Relaxed structures: I4/mmm NbGa3(001) on P63/mmc WB2(0001)

5 cells of NbGa3(001) on 9 of WB2(0001), with [110] along [1-100]; the film is strained by +1.2% and −2.6% in the plane and +0.4% along its normal. The learned potential PET-MAD placed the film on the substrate, for up to three pairs of terminations. DFT then relaxed up to 6 Å on each side of the interface, with the rest of the substrate held and the rest of the film rigid, and the same atoms of each slab alone.

The interface (72 B, 45 Ga, 15 Nb and 36 W atoms), relaxed in r2SCAN+rVV10:
168
Lattice="0 5.2063 0 -13.5263 -2.6031 0 0 0 40.32" pbc="T T F"
B -10.52 -0.87 7.277
B -7.514 -0.87 7.277
B -12.021 -0.002 7.29
B -9.016 -0.002 7.29
B -6.01 -0.002 7.29
B -3.004 -0.002 7.29
B -12.023 1.734 7.277
B -9.017 1.734 7.277
B -6.011 1.734 7.277
B -3.005 1.734 7.277
B 0.001 1.734 7.277
B -13.524 2.602 7.29
B -10.519 2.602 7.29
B -7.513 2.602 7.29
B -4.507 2.602 7.29
B -1.501 2.602 7.29
B -4.508 4.337 7.277
B -1.502 4.337 7.277
W -12.02 -1.734 8.857
W -9.014 -1.734 8.857
W -13.523 0.869 8.857
W -10.517 0.869 8.857
W -7.512 0.869 8.857
W -4.506 0.869 8.857
W -1.5 0.869 8.857
W -6.009 3.472 8.857
W -3.003 3.472 8.857
B -10.52 -0.868 10.445
B -7.514 -0.869 10.445
B -12.023 1.735 10.445
B -9.017 1.735 10.445
B -6.011 1.735 10.445
B -3.006 1.735 10.445
B 0 1.735 10.445
B -4.508 4.338 10.445
B -1.503 4.338 10.445
B -12.023 -1.738 11.095
B -10.521 0.865 11.095
B -7.515 0.865 11.095
B -4.509 0.865 11.095
B -1.503 0.865 11.095
B -9.018 3.468 11.095
B -6.012 3.468 11.095
B -3.006 3.468 11.095
B 0 3.468 11.095
W -10.521 -0.868 12.656
W -7.515 -0.868 12.656
W -4.509 -0.868 12.656
W -12.023 1.735 12.656
W -9.018 1.735 12.656
W -6.012 1.735 12.656
W -3.006 1.735 12.656
W 0 1.735 12.656
W -1.503 4.339 12.656
B -12.023 -1.735 14.249
B -9.018 -1.735 14.249
B -12.023 0 14.249
B -9.018 0 14.249
B -6.012 0 14.249
B -3.006 0 14.249
B 0 0 14.249
B -10.521 0.868 14.249
B -7.515 0.868 14.249
B -4.509 0.868 14.249
B -1.503 0.868 14.249
B -10.521 2.603 14.249
B -7.515 2.603 14.249
B -4.509 2.603 14.249
B -1.503 2.603 14.249
B -6.012 3.471 14.249
B -3.006 3.471 14.249
B 0 3.471 14.249
W -10.52 -0.865 15.843
W -7.516 -0.865 15.844
W -4.5 -0.865 15.838
W -9.019 1.721 15.85
W -6.02 1.728 15.85
W -3.015 1.733 15.842
W -0.007 1.737 15.838
W -1.495 4.336 15.844
W -12.018 1.726 15.852
B -13.517 0.873 17.444
B -4.52 0.875 17.44
B -1.516 0.863 17.439
B -6.002 3.484 17.446
B -2.994 3.467 17.436
B -12.031 -1.724 17.451
B -10.517 0.859 17.456
B -7.519 0.859 17.451
B -9.016 3.457 17.455
B -10.528 -0.893 18.104
B -7.499 -0.889 18.098
B -12.007 1.739 18.085
B -9.018 1.723 18.088
B -6.032 1.741 18.08
B -3.026 1.734 18.07
B -0.034 1.73 18.09
B -4.474 4.338 18.085
B -1.485 4.338 18.07
W -12.105 -1.672 19.599
W -10.516 0.846 19.634
W -7.526 0.843 19.633
W -1.611 0.812 19.602
W -13.461 0.905 19.614
W -4.587 0.913 19.61
W -8.994 3.404 19.612
W -2.909 3.418 19.603
W -5.917 3.527 19.596
Ga -9.055 -0.366 21.729
Ga -3.636 -0.396 21.697
Ga -11.756 2.116 21.725
Ga -6.351 2.12 21.725
Ga -0.942 2.214 21.703
Nb -11.71 -0.425 22.117
Nb -6.404 -0.433 22.1
Nb -3.668 2.193 22.077
Nb -0.899 4.794 22.081
Nb -9.061 2.152 22.157
Ga -13.105 -1.688 24.241
Ga -2.293 0.842 24.231
Ga -5.001 0.912 24.242
Ga -2.285 3.446 24.231
Ga -4.999 3.52 24.236
Ga -10.404 -1.742 24.257
Ga -13.105 0.909 24.25
Ga -10.404 0.862 24.268
Ga -7.705 0.855 24.264
Ga -7.705 3.456 24.254
Ga -11.758 -0.431 26.422
Ga -6.349 -0.43 26.418
Ga -9.053 2.18 26.42
Ga -3.642 2.177 26.414
Ga -0.939 4.781 26.415
Nb -9.053 -0.422 26.485
Nb -3.644 -0.425 26.456
Nb -11.762 2.172 26.472
Nb -6.344 2.173 26.467
Nb -0.938 2.178 26.458
Ga -13.112 -1.728 28.661
Ga -10.406 -1.728 28.66
Ga -13.111 0.875 28.66
Ga -10.407 0.875 28.661
Ga -7.7 0.875 28.66
Ga -4.996 0.875 28.661
Ga -2.29 0.876 28.66
Ga -7.702 3.479 28.661
Ga -4.995 3.479 28.66
Ga -2.291 3.479 28.661
Nb -11.759 -0.429 30.766
Nb -6.348 -0.429 30.766
Nb -9.054 2.174 30.766
Nb -3.643 2.174 30.766
Nb -0.938 4.777 30.766
Ga -9.054 -0.429 30.958
Ga -3.643 -0.429 30.958
Ga -11.759 2.174 30.958
Ga -6.348 2.174 30.958
Ga -0.938 2.174 30.958
Ga -13.109 -1.73 33.118
Ga -10.408 -1.727 33.122
Ga -13.113 0.876 33.122
Ga -10.403 0.874 33.118
Ga -7.702 0.876 33.122
Ga -4.993 0.874 33.118
Ga -2.292 0.876 33.122
Ga -7.698 3.477 33.118
Ga -4.997 3.479 33.122
Ga -2.288 3.477 33.118

The strained slab of I4/mmm NbGa3(001) alone (45 Ga and 15 Nb atoms), relaxed in r2SCAN+rVV10:
60
Lattice="0 5.2063 0 -13.5263 -2.6031 0 0 0 25.6" pbc="T T F"
Ga -9.051 -0.446 7.189
Ga -3.646 -0.446 7.189
Ga -11.763 2.158 7.181
Ga -6.349 2.157 7.191
Ga -0.94 2.157 7.19
Nb -11.754 -0.445 7.655
Nb -6.35 -0.446 7.655
Nb -9.056 2.158 7.655
Nb -3.646 2.157 7.655
Nb -0.943 4.761 7.655
Ga -13.112 -1.746 9.706
Ga -10.41 -1.746 9.712
Ga -13.111 0.858 9.709
Ga -10.41 0.857 9.708
Ga -7.703 0.857 9.714
Ga -4.998 0.856 9.711
Ga -2.289 0.857 9.712
Ga -7.703 3.46 9.712
Ga -4.997 3.461 9.714
Ga -2.289 3.46 9.709
Ga -11.761 -0.446 11.873
Ga -6.35 -0.445 11.875
Ga -9.056 2.158 11.871
Ga -3.645 2.158 11.871
Ga -0.939 4.761 11.873
Nb -9.055 -0.446 11.977
Nb -3.645 -0.446 11.976
Nb -11.76 2.158 11.974
Nb -6.35 2.158 11.975
Nb -0.94 2.158 11.975
Ga -13.114 -1.746 14.155
Ga -10.408 -1.746 14.155
Ga -13.113 0.858 14.155
Ga -10.409 0.857 14.155
Ga -7.702 0.858 14.155
Ga -4.998 0.858 14.155
Ga -2.292 0.858 14.155
Ga -7.703 3.461 14.155
Ga -4.997 3.461 14.155
Ga -2.293 3.461 14.155
Nb -11.761 -0.447 16.26
Nb -6.35 -0.447 16.26
Nb -9.056 2.156 16.26
Nb -3.645 2.156 16.26
Nb -0.94 4.759 16.26
Ga -9.056 -0.447 16.452
Ga -3.645 -0.447 16.452
Ga -11.761 2.156 16.452
Ga -6.35 2.156 16.452
Ga -0.94 2.156 16.452
Ga -13.111 -1.748 18.612
Ga -10.409 -1.745 18.616
Ga -13.115 0.858 18.616
Ga -10.405 0.856 18.612
Ga -7.704 0.858 18.616
Ga -4.995 0.856 18.612
Ga -2.294 0.858 18.616
Ga -7.7 3.459 18.612
Ga -4.999 3.461 18.616
Ga -2.289 3.459 18.612

The interface (72 B, 45 Ga, 15 Nb and 36 W atoms), relaxed in r2SCAN+rVV10:
168
Lattice="0 5.2063 0 -13.5263 -2.6031 0 0 0 40.32" pbc="T T F"
B -10.52 -0.87 7.266
B -7.514 -0.87 7.266
B -12.021 -0.002 7.279
B -9.016 -0.002 7.279
B -6.01 -0.002 7.279
B -3.004 -0.002 7.279
B -12.023 1.734 7.266
B -9.017 1.734 7.266
B -6.011 1.734 7.266
B -3.005 1.734 7.266
B 0.001 1.734 7.266
B -13.524 2.602 7.279
B -10.519 2.602 7.279
B -7.513 2.602 7.279
B -4.507 2.602 7.279
B -1.501 2.602 7.279
B -4.508 4.337 7.266
B -1.502 4.337 7.266
W -12.02 -1.734 8.846
W -9.014 -1.734 8.846
W -13.523 0.869 8.846
W -10.517 0.869 8.846
W -7.512 0.869 8.846
W -4.506 0.869 8.846
W -1.5 0.869 8.846
W -6.009 3.472 8.846
W -3.003 3.472 8.846
B -10.52 -0.868 10.434
B -7.514 -0.869 10.434
B -12.023 1.735 10.434
B -9.017 1.735 10.434
B -6.011 1.735 10.434
B -3.006 1.735 10.434
B 0 1.735 10.434
B -4.508 4.338 10.434
B -1.503 4.338 10.434
B -12.023 -1.738 11.084
B -10.521 0.865 11.084
B -7.515 0.865 11.084
B -4.509 0.865 11.084
B -1.503 0.865 11.084
B -9.018 3.468 11.084
B -6.012 3.468 11.084
B -3.006 3.468 11.084
B 0 3.468 11.084
W -10.521 -0.868 12.644
W -7.515 -0.868 12.644
W -4.509 -0.868 12.644
W -12.023 1.735 12.644
W -9.018 1.735 12.644
W -6.012 1.735 12.644
W -3.006 1.735 12.644
W 0 1.735 12.644
W -1.503 4.339 12.644
B -12.023 -1.735 14.237
B -9.018 -1.735 14.237
B -12.023 0 14.237
B -9.018 0 14.237
B -6.012 0 14.237
B -3.006 0 14.237
B 0 0 14.237
B -10.521 0.868 14.237
B -7.515 0.868 14.237
B -4.509 0.868 14.237
B -1.503 0.868 14.237
B -10.521 2.603 14.237
B -7.515 2.603 14.237
B -4.509 2.603 14.237
B -1.503 2.603 14.237
B -6.012 3.471 14.237
B -3.006 3.471 14.237
B 0 3.471 14.237
W -10.537 -0.864 15.836
W -7.523 -0.868 15.828
W -4.51 -0.866 15.831
W -12.009 1.738 15.836
W -9.008 1.733 15.837
W -6.007 1.733 15.842
W -3.013 1.733 15.843
W -0.011 1.733 15.838
W -1.495 4.338 15.828
B -12.03 -1.734 17.447
B -9.027 -1.731 17.432
B -13.517 0.872 17.432
B -10.514 0.87 17.447
B -6.01 3.472 17.424
B -3.007 3.472 17.425
B -7.511 0.872 17.459
B -4.509 0.863 17.456
B -1.507 0.872 17.459
B -10.541 -0.869 18.082
B -7.527 -0.868 18.076
B -12.002 1.734 18.082
B -9.002 1.732 18.082
B -5.999 1.735 18.082
B -3.018 1.735 18.082
B -0.015 1.732 18.081
B -4.508 4.332 18.088
B -1.489 4.338 18.077
W -9.044 -1.724 19.547
W -13.498 0.878 19.548
W -6.056 3.476 19.545
W -2.963 3.475 19.546
W -12.083 -1.732 19.609
W -10.463 0.871 19.609
W -7.477 0.875 19.626
W -4.509 0.866 19.639
W -1.541 0.876 19.625
Ga -11.245 -0.471 21.828
Ga -8.576 -0.444 21.8
Ga -5.811 -0.44 21.818
Ga -3.212 -0.44 21.82
Ga -11.305 2.132 21.829
Ga -8.633 2.131 21.787
Ga -5.825 2.15 21.806
Ga -3.2 2.149 21.806
Ga -0.392 2.13 21.789
Ga -0.451 4.761 21.798
Nb -7.245 0.852 23.918
Nb -1.779 0.851 23.918
Ga -12.597 -1.76 23.99
Nb -9.885 -1.761 23.976
Nb -12.667 0.843 23.975
Ga -9.954 0.843 23.991
Ga -4.512 0.846 23.991
Nb -4.513 3.447 24.038
Ga -7.2 3.454 23.983
Ga -1.825 3.453 23.984
Ga -11.277 -0.455 26.193
Ga -8.567 -0.455 26.189
Ga -5.867 -0.456 26.194
Ga -3.158 -0.456 26.193
Ga -11.274 2.149 26.191
Ga -8.564 2.147 26.191
Ga -0.46 2.148 26.19
Ga -5.866 2.153 26.194
Ga -3.158 2.152 26.196
Ga -0.458 4.752 26.189
Nb -12.628 -1.756 28.32
Nb -9.923 0.848 28.32
Nb -4.513 0.847 28.32
Nb -7.218 3.451 28.32
Nb -1.807 3.451 28.32
Ga -9.922 -1.756 28.465
Ga -12.628 0.847 28.465
Ga -7.217 0.847 28.465
Ga -1.807 0.847 28.465
Ga -4.512 3.45 28.465
Ga -11.273 -0.452 30.569
Ga -8.57 -0.454 30.57
Ga -5.863 -0.452 30.569
Ga -3.16 -0.454 30.57
Ga -11.275 2.149 30.57
Ga -5.865 2.149 30.57
Ga -0.454 2.149 30.57
Ga -8.568 2.151 30.569
Ga -3.158 2.151 30.569
Ga -0.452 4.754 30.569
Nb -9.923 -1.758 32.608
Nb -12.628 0.845 32.608
Nb -7.218 0.845 32.608
Nb -1.807 0.845 32.608
Nb -4.513 3.449 32.608
Ga -12.625 -1.761 33.14
Ga -9.919 0.842 33.14
Ga -4.509 0.842 33.14
Ga -7.214 3.445 33.14
Ga -1.804 3.445 33.14

The strained slab of I4/mmm NbGa3(001) alone (45 Ga and 15 Nb atoms), relaxed in r2SCAN+rVV10:
60
Lattice="0 5.2063 0 -13.5263 -2.6031 0 0 0 25.6" pbc="T T F"
Ga -3.174 -0.451 7.135
Ga -8.555 -0.431 7.132
Ga -8.567 2.168 7.148
Ga -11.276 -0.452 7.18
Ga -5.866 -0.444 7.228
Ga -11.301 2.145 7.177
Ga -5.869 2.158 7.22
Ga -3.165 2.155 7.152
Ga -0.435 2.175 7.185
Ga -0.46 4.773 7.192
Ga -12.629 -1.744 9.323
Ga -9.921 0.859 9.286
Ga -4.504 0.861 9.321
Ga -7.231 3.46 9.319
Ga -1.813 3.461 9.293
Nb -9.928 -1.745 9.461
Nb -12.631 0.859 9.494
Nb -7.216 0.857 9.481
Nb -1.805 0.859 9.464
Nb -4.518 3.463 9.477
Ga -11.276 -0.442 11.643
Ga -8.574 -0.442 11.639
Ga -5.867 -0.442 11.645
Ga -3.16 -0.443 11.64
Ga -11.277 2.16 11.641
Ga -8.574 2.16 11.642
Ga -5.867 2.161 11.643
Ga -3.16 2.161 11.643
Ga -0.456 2.161 11.642
Ga -0.457 4.763 11.643
Nb -12.63 -1.745 13.802
Nb -9.925 0.859 13.802
Nb -4.515 0.859 13.802
Nb -7.22 3.462 13.802
Nb -1.809 3.462 13.802
Ga -9.925 -1.745 13.947
Ga -12.63 0.858 13.947
Ga -7.219 0.858 13.947
Ga -1.809 0.858 13.947
Ga -4.514 3.461 13.947
Ga -11.276 -0.441 16.051
Ga -8.572 -0.443 16.052
Ga -5.865 -0.441 16.051
Ga -3.162 -0.443 16.052
Ga -11.278 2.16 16.052
Ga -8.57 2.162 16.051
Ga -5.867 2.16 16.052
Ga -3.16 2.162 16.051
Ga -0.457 2.16 16.052
Ga -0.455 4.765 16.051
Nb -9.925 -1.747 18.09
Nb -12.631 0.856 18.09
Nb -7.22 0.856 18.09
Nb -1.81 0.856 18.09
Nb -4.515 3.459 18.09
Ga -12.627 -1.75 18.622
Ga -9.921 0.853 18.622
Ga -4.511 0.853 18.622
Ga -7.216 3.456 18.622
Ga -1.806 3.456 18.622
